Relaxed crystal structures

K2Au2P2Se6 (C2/m), relaxed in r2SCAN+rVV10:
{"group": "C2/m", "cell": {"a": 12.115, "b": 7.198, "c": 8.124, "beta": 115.57}, "sites": [["K", "4i", 0.2003, 0, 0.7441], ["Au", "4g", 0, 0.2393, 0], ["P", "4i", 0.4763, 0, 0.3497], ["Se", "4i", 0.2817, 0, 0.1942], ["Se", "8j", 0.0752, 0.2462, 0.3281]]}

KZnP (P63/mmc), relaxed in r2SCAN+rVV10:
{"group": "P6_3/mmc", "cell": {"a": 4.05, "c": 10.026}, "sites": [["K", "2a", 0, 0, 0], ["P", "2c", "1/3", "2/3", 0.25], ["Zn", "2d", "1/3", "2/3", 0.75]]}

KZnP (P213), relaxed in r2SCAN:
{"group": "P2_13", "cell": {"a": 6.589}, "sites": [["K", "4a", 0.1086, 0.1086, 0.1086], ["Zn", "4a", 0.3923, 0.3923, 0.3923], ["P", "4a", 0.8239, 0.8239, 0.8239]]}

RbKMg2P2 (P4/nmm), relaxed in r2SCAN+rVV10:
{"group": "P4/nmm", "origin": 2, "cell": {"a": 4.455, "c": 15.374}, "sites": [["Mg", "4f", 0.75, 0.25, 0.2435], ["K", "2c", 0.25, 0.25, 0.0675], ["P", "2c", 0.25, 0.25, 0.334], ["Rb", "2c", 0.25, 0.25, 0.5709], ["P", "2c", 0.25, 0.25, 0.8471]]}

KMgP (P63/mmc), relaxed in r2SCAN:
{"group": "P6_3/mmc", "cell": {"a": 4.348, "c": 10.068}, "sites": [["K", "2a", 0, 0, 0], ["P", "2c", "1/3", "2/3", 0.25], ["Mg", "2d", "1/3", "2/3", 0.75]]}

K2Mg2AsP (P4/nmm), relaxed in r2SCAN+rVV10:
{"group": "P4/nmm", "origin": 2, "cell": {"a": 4.48, "c": 15.216}, "sites": [["Mg", "4f", 0.75, 0.25, 0.2459], ["K", "2c", 0.25, 0.25, 0.068], ["As", "2c", 0.25, 0.25, 0.3437], ["K", "2c", 0.25, 0.25, 0.5715], ["P", "2c", 0.25, 0.25, 0.8456]]}

K2CaMgP2 (Ibam), relaxed in r2SCAN:
{"group": "Ibam", "cell": {"a": 6.771, "b": 14.847, "c": 6.702}, "sites": [["Mg", "4a", 0, 0, 0.25], ["Ca", "4b", 0.5, 0, 0.25], ["P", "8j", 0.229, 0.0923, 0], ["K", "8j", 0.2802, 0.315, 0]]}

K2CaMgP2 (Ibam), relaxed in r2SCAN+rVV10:
{"group": "Ibam", "cell": {"a": 6.74, "b": 14.777, "c": 6.67}, "sites": [["Mg", "4a", 0, 0, 0.25], ["Ca", "4b", 0.5, 0, 0.25], ["P", "8j", 0.229, 0.0931, 0], ["K", "8j", 0.2785, 0.3149, 0]]}

K2CaBeP2 (Ibam), relaxed in r2SCAN:
{"group": "Ibam", "cell": {"a": 6.544, "b": 14.26, "c": 6.454}, "sites": [["Be", "4a", 0, 0, 0.25], ["Ca", "4b", 0.5, 0, 0.25], ["P", "8j", 0.1998, 0.0809, 0], ["K", "8j", 0.2816, 0.3196, 0]]}

RbKCa2P2 (P4/nmm), relaxed in r2SCAN+rVV10:
{"group": "P4/nmm", "origin": 2, "cell": {"a": 5.006, "c": 15.122}, "sites": [["Ca", "4f", 0.75, 0.25, 0.2452], ["K", "2c", 0.25, 0.25, 0.0598], ["P", "2c", 0.25, 0.25, 0.3385], ["Rb", "2c", 0.25, 0.25, 0.5635], ["P", "2c", 0.25, 0.25, 0.8475]]}
